Relaxed point defects in InLi3V2O8 (R3)

Each is one defect in a periodic cell, named by the atoms that it adds and removes. Nearby atoms may have rearranged, and its site needn't be the most stable one. Unless it was free, the lattice is the bulk crystal's, which may come from another functional.

One O vacancy (In6Li18O47V12), relaxed in r2SCAN:
83
Lattice="7.1325 -4.1179 6.3544 -7.1325 -4.1179 6.3544 0 0 -19.0633" pbc="T T T"
O -2.229 -1.439 -16.74
In -1.68 -2.521 -15.119
Li 1.301 -2.693 -13.408
O -2.131 -1.609 -13.309
Li -5.186 -4.419 -11.962
O 0.087 -2.579 -11.855
V -1.55 -2.343 -11.842
O 4.669 -3.132 -11.701
O -4.77 -5.353 -10.362
O -2.078 -1.631 -10.45
O 2.527 -4.093 -10.291
V 4.179 -3.94 -10.33
Li 1.285 -2.624 -10.275
O -0.359 -5.668 -10.168
O 4.748 -3.149 -8.848
V -1.229 -5.622 -8.67
In -4.129 -4.362 -8.701
Li -1.457 -2.239 -8.719
O -2.115 -4.075 -8.599
O 0.412 -2.629 -8.522
O -0.248 -5.799 -7.328
Li 1.701 -5.884 -7.163
V 1.354 -2.688 -7.151
O 2.297 -4.057 -7.137
Li 4.193 -3.868 -7.053
O -2.17 -1.329 -7.148
O -4.763 -5.172 -6.922
O 0.392 -2.605 -5.67
Li -1.189 -5.826 -5.629
V -4.214 -4.36 -5.455
O -4.695 -2.754 -5.504
In -1.653 -2.429 -5.534
O 2.086 -6.678 -5.358
O -2.444 -4.317 -5.438
O -4.789 -5.108 -4.087
V 1.66 -5.804 -3.99
O -0.093 -5.601 -4.026
O 2.364 -4.304 -3.996
Li 4.241 -3.882 -3.963
Li 1.266 -2.735 -3.875
O -2.068 -1.46 -3.762
O 2.062 -6.654 -2.496
In -1.281 -5.535 -2.371
Li -4.447 -4.26 -2.391
O -0.022 -2.794 -2.37
O -2.512 -3.898 -2.267
V -1.642 -2.355 -2.304
O 4.664 -3.124 -2.226
O -1.963 -1.472 -0.935
O -4.711 -5.397 -0.837
O 2.547 -4.07 -0.781
V 4.198 -3.842 -0.795
Li 1.204 -2.723 -0.821
Li 1.746 -5.799 -0.68
O -0.24 -5.65 -0.59
O 4.692 -2.915 0.612
Li -1.479 -2.271 0.748
O -2.311 -6.894 0.837
In -4.175 -4.338 0.813
V -1.202 -5.636 0.891
O -2.136 -4.132 0.943
O 0.413 -2.576 0.992
O -0.253 -5.742 2.25
Li 1.715 -5.875 2.426
O 2.309 -4.025 2.37
Li 4.241 -3.748 2.434
V 1.342 -2.682 2.378
O -4.771 -5.217 2.582
O 0.368 -2.62 3.854
Li -1.163 -5.859 3.98
O -4.743 -2.792 3.972
V -4.28 -4.397 4.056
O 2.021 -6.611 4.21
O -2.507 -4.375 4.156
O -4.939 -5.137 5.396
V 1.595 -5.761 5.587
O -0.131 -5.541 5.585
O 2.336 -4.266 5.595
Li 4.214 -3.846 5.556
O 2.054 -6.64 7.064
In -1.53 -5.125 7.131
Li 1.618 -5.812 8.814
O -2.438 -6.798 10.38
